Relaxed surfaces of CrNb4Sb4 (I4/m)

Miller indices refer to the conventional cell with roughly a = 10.2 Å, c = 3.6 Å. A slab's termination, or an adsorbate's site, needn't be the most stable one. Unless it was free, the lattice is the bulk crystal's, which may come from another functional.

A (110) slab (4 Cr, 16 Nb and 16 Sb atoms), relaxed in RPBE:
36
Lattice="7.3621 0 0 1.8405 7.2408 0 0 0 27.0803" pbc="T T F"
Sb 1.832 5.496 7.384
Sb 5.536 5.456 7.365
Nb 5.5 0.325 7.974
Sb 7.389 2.432 8.038
Sb 3.677 2.455 8.159
Nb 1.879 0.235 8.256
Nb 7.362 4.828 9.497
Nb 3.681 4.942 9.508
Cr 5.792 7.072 9.92
Cr 8.977 7.09 9.913
Nb 1.764 2.067 10.328
Nb 5.612 2.138 10.311
Sb 1.835 4.59 11.661
Sb 5.538 4.592 11.676
Nb 3.695 6.735 11.809
Nb 7.368 6.679 12.06
Sb 3.708 1.618 12.334
Sb 7.354 1.579 12.463
Sb 3.693 5.656 14.558
Sb 7.339 5.616 14.686
Nb 3.68 0.556 14.96
Nb 7.352 0.5 15.211
Sb 5.509 2.642 15.344
Sb 1.85 2.645 15.359
Nb 5.436 5.097 16.709
Nb 1.921 5.167 16.692
Cr 2.071 0.144 17.107
Cr 5.256 0.163 17.1
Nb 7.366 2.292 17.512
Nb 3.686 2.406 17.523
Nb 1.807 6.999 18.765
Sb 7.37 4.779 18.861
Sb 3.659 4.802 18.982
Nb 5.547 6.909 19.046
Sb 1.853 1.738 19.636
Sb 5.511 1.778 19.655

A (110) slab with H added as an adsorbate (4 Cr, 1 H, 16 Nb and 16 Sb atoms), relaxed in RPBE with the first 18 atoms held:
37
Lattice="7.3621 0 0 1.8405 7.2408 0 0 0 27.0803" pbc="T T F"
Sb 1.832 5.496 6.134
Sb 5.536 5.456 6.115
Nb 5.5 0.325 6.724
Sb 7.389 2.432 6.788
Sb 3.677 2.455 6.909
Nb 1.879 0.235 7.006
Nb 7.362 4.828 8.247
Nb 3.681 4.942 8.258
Cr 5.792 7.072 8.67
Cr 8.977 7.09 8.663
Nb 1.764 2.067 9.078
Nb 5.612 2.138 9.061
Sb 1.835 4.59 10.411
Sb 5.538 4.592 10.426
Nb 3.695 6.735 10.559
Nb 7.368 6.679 10.81
Sb 3.708 1.618 11.084
Sb 7.354 1.579 11.213
Sb 3.67 5.67 13.344
Sb 7.389 5.593 13.415
Nb 7.338 0.548 13.811
Nb 3.727 0.504 13.918
Sb 1.869 2.618 14.102
Sb 5.517 2.663 14.141
Nb 5.501 5.182 15.447
Nb 1.868 5.081 15.482
Cr 1.641 0.129 15.846
Cr 5.739 0.135 15.853
Nb 3.678 2.305 16.294
Nb 7.39 2.402 16.277
Nb 5.516 6.993 17.555
Sb 3.709 4.792 17.689
Sb 7.348 4.825 17.677
Nb 1.86 6.884 17.97
Sb 5.552 1.74 18.383
Sb 1.828 1.751 18.395
H 1.858 6.253 19.674

A (110) slab with H added as an adsorbate (4 Cr, 1 H, 16 Nb and 16 Sb atoms), relaxed in RPBE with the first 18 atoms held:
37
Lattice="7.3621 0 0 1.8405 7.2408 0 0 0 27.0803" pbc="T T F"
Sb 1.832 5.496 6.134
Sb 5.536 5.456 6.115
Nb 5.5 0.325 6.724
Sb 7.389 2.432 6.788
Sb 3.677 2.455 6.909
Nb 1.879 0.235 7.006
Nb 7.362 4.828 8.247
Nb 3.681 4.942 8.258
Cr 5.792 7.072 8.67
Cr 8.977 7.09 8.663
Nb 1.764 2.067 9.078
Nb 5.612 2.138 9.061
Sb 1.835 4.59 10.411
Sb 5.538 4.592 10.426
Nb 3.695 6.735 10.559
Nb 7.368 6.679 10.81
Sb 3.708 1.618 11.084
Sb 7.354 1.579 11.213
Sb 3.676 5.583 13.278
Sb 7.366 5.529 13.417
Nb 7.356 0.463 13.735
Nb 3.696 0.45 13.874
Sb 5.513 2.576 14.173
Sb 1.829 2.514 14.252
Nb 1.959 5.072 15.448
Nb 5.418 5.142 15.447
Cr 5.744 0.017 15.765
Cr 1.587 0.051 15.881
Nb 7.232 2.191 16.414
Nb 3.745 2.306 16.393
Sb 7.367 4.708 17.563
Nb 5.787 7.037 17.557
Sb 3.683 4.972 17.74
Nb 8.935 6.974 17.882
Sb 1.845 1.574 18.395
Sb 5.478 2.21 18.745
H 5.426 0.148 18.888

A (110) slab with H added as an adsorbate (4 Cr, 1 H, 16 Nb and 16 Sb atoms), relaxed in RPBE with the first 18 atoms held:
37
Lattice="7.3621 0 0 1.8405 7.2408 0 0 0 27.0803" pbc="T T F"
Sb 1.832 5.496 6.134
Sb 5.536 5.456 6.115
Nb 5.5 0.325 6.724
Sb 7.389 2.432 6.788
Sb 3.677 2.455 6.909
Nb 1.879 0.235 7.006
Nb 7.362 4.828 8.247
Nb 3.681 4.942 8.258
Cr 5.792 7.072 8.67
Cr 8.977 7.09 8.663
Nb 1.764 2.067 9.078
Nb 5.612 2.138 9.061
Sb 1.835 4.59 10.411
Sb 5.538 4.592 10.426
Nb 3.695 6.735 10.559
Nb 7.368 6.679 10.81
Sb 3.708 1.618 11.084
Sb 7.354 1.579 11.213
Sb 3.667 5.686 13.35
Sb 7.379 5.606 13.422
Nb 7.329 0.557 13.791
Nb 3.727 0.513 13.963
Sb 1.862 2.634 13.952
Sb 5.532 2.639 14.265
Nb 1.877 5.036 15.469
Nb 5.486 5.202 15.457
Cr 1.585 0.138 15.888
Cr 5.778 0.129 15.896
Nb 3.51 2.347 16.308
Nb 7.55 2.423 16.313
H 1.856 3.406 16.579
Nb 5.576 7.028 17.531
Sb 3.715 4.849 17.715
Sb 7.338 4.826 17.717
Nb 1.813 6.942 17.852
Sb 5.548 1.82 18.324
Sb 1.852 1.701 18.558

A (110) slab with OH added as an adsorbate (4 Cr, 1 H, 16 Nb, 1 O and 16 Sb atoms), relaxed in RPBE with the first 18 atoms held:
38
Lattice="7.3621 0 0 1.8405 7.2408 0 0 0 27.0803" pbc="T T F"
Sb 1.832 5.496 6.134
Sb 5.536 5.456 6.115
Nb 5.5 0.325 6.724
Sb 7.389 2.432 6.788
Sb 3.677 2.455 6.909
Nb 1.879 0.235 7.006
Nb 7.362 4.828 8.247
Nb 3.681 4.942 8.258
Cr 5.792 7.072 8.67
Cr 8.977 7.09 8.663
Nb 1.764 2.067 9.078
Nb 5.612 2.138 9.061
Sb 1.835 4.59 10.411
Sb 5.538 4.592 10.426
Nb 3.695 6.735 10.559
Nb 7.368 6.679 10.81
Sb 3.708 1.618 11.084
Sb 7.354 1.579 11.213
Sb 3.671 5.666 13.33
Sb 7.379 5.598 13.41
Nb 7.339 0.54 13.814
Nb 3.712 0.511 13.89
Sb 1.853 2.618 14.103
Sb 5.521 2.653 14.14
Nb 5.489 5.178 15.431
Nb 1.866 5.093 15.467
Cr 1.643 0.099 15.873
Cr 5.774 0.097 15.898
Nb 3.676 2.26 16.261
Nb 7.383 2.34 16.297
Sb 3.713 4.767 17.646
Sb 7.332 4.818 17.627
Nb 5.499 6.973 17.59
Nb 1.859 6.852 18.15
Sb 5.52 1.739 18.374
Sb 1.849 1.757 18.387
O 1.854 6.489 20.076
H 8.449 6.408 20.662

A (110) slab (4 Cr, 16 Nb and 16 Sb atoms), relaxed in RPBE with the first 18 atoms held:
36
Lattice="7.3621 0 0 1.8405 7.2408 0 0 0 27.0803" pbc="T T F"
Sb 1.832 5.496 6.134
Sb 5.536 5.456 6.115
Nb 5.5 0.325 6.724
Sb 7.389 2.432 6.788
Sb 3.677 2.455 6.909
Nb 1.879 0.235 7.006
Nb 7.362 4.828 8.247
Nb 3.681 4.942 8.258
Cr 5.792 7.072 8.67
Cr 8.977 7.09 8.663
Nb 1.764 2.067 9.078
Nb 5.612 2.138 9.061
Sb 1.835 4.59 10.411
Sb 5.538 4.592 10.426
Nb 3.695 6.735 10.559
Nb 7.368 6.679 10.81
Sb 3.708 1.618 11.084
Sb 7.354 1.579 11.213
Sb 7.388 5.617 13.423
Sb 3.678 5.694 13.354
Nb 7.339 0.567 13.798
Nb 3.73 0.529 13.927
Sb 1.866 2.634 14.094
Sb 5.53 2.677 14.157
Nb 1.874 5.09 15.474
Nb 5.505 5.191 15.461
Cr 5.773 0.146 15.895
Cr 1.628 0.158 15.88
Nb 3.67 2.311 16.29
Nb 7.411 2.408 16.292
Nb 5.521 7.006 17.561
Sb 3.709 4.783 17.69
Sb 7.359 4.82 17.687
Nb 1.87 6.917 17.824
Sb 1.844 1.777 18.429
Sb 5.555 1.755 18.399
